Relaxed point defects in HgGa4Sb4Te (Cm)

Each is one defect in a periodic cell, named by the atoms that it adds and removes. Nearby atoms may have rearranged, and its site needn't be the most stable one. Unless it was free, the lattice is the bulk crystal's, which may come from another functional.

One Ga vacancy (Ga23Hg6Sb24Te6), relaxed in r2SCAN+rVV10:
59
Lattice="1.9962 6.5129 9.3815 -1.9962 6.5129 -9.3815 -18.5188 0 -18.7888" pbc="T T T"
Ga -17.823 6.514 -22.568
Sb -17.164 4.34 -21.211
Sb -17.164 8.688 -21.211
Sb -14.061 6.514 -19.234
Te -17.833 2.144 -17.15
Te -17.83 6.514 -17.164
Te -17.833 10.884 -17.151
Ga -15.188 2.173 -16.858
Ga -15.188 10.855 -16.858
Ga -15.179 6.514 -16.844
Sb -14.504 4.339 -15.482
Sb -14.504 8.688 -15.482
Ga -11.899 4.337 -14.875
Ga -11.899 8.691 -14.875
Sb -11.191 2.145 -13.553
Sb -11.191 10.883 -13.553
Sb -11.212 6.514 -13.519
Ga -15.854 4.34 -13.187
Ga -8.553 6.514 -13.165
Ga -15.854 8.688 -13.187
Sb -7.909 4.33 -11.826
Sb -15.203 6.514 -11.824
Sb -7.909 8.698 -11.825
Ga -12.583 2.176 -11.271
Ga -12.583 10.852 -11.271
Ga -12.622 6.514 -11.247
Sb -12.045 4.345 -9.849
Sb -12.045 8.682 -9.848
Hg -2.292 6.514 -9.571
Sb -5.013 6.514 -9.487
Hg -9.32 4.534 -9.441
Hg -9.32 8.494 -9.441
Te -8.543 2.197 -7.786
Te -8.543 10.83 -7.786
Te -8.272 6.514 -7.698
Ga -5.889 2.246 -7.406
Ga -5.889 10.782 -7.406
Sb -5.282 4.574 -6.248
Sb -5.282 8.453 -6.248
Sb -12.51 6.514 -6.116
Ga -9.894 6.514 -5.613
Ga -2.749 4.338 -5.469
Ga -2.749 8.69 -5.469
Sb -1.986 2.165 -4.084
Sb -1.952 6.514 -4.137
Sb -1.986 10.863 -4.084
Ga -6.526 4.355 -3.888
Ga -6.526 8.673 -3.888
Sb -5.914 6.514 -2.474
Ga -3.344 6.514 -1.868
Ga -3.351 2.081 -1.769
Ga -3.351 10.947 -1.769
Sb -2.847 4.331 -0.448
Sb -2.847 8.696 -0.448
Hg -0.123 4.304 -0.103
Hg -7.337 6.514 -0.125
Hg -0.123 8.724 -0.103
Sb -3.259 6.514 3.286
Ga -0.673 6.514 3.927
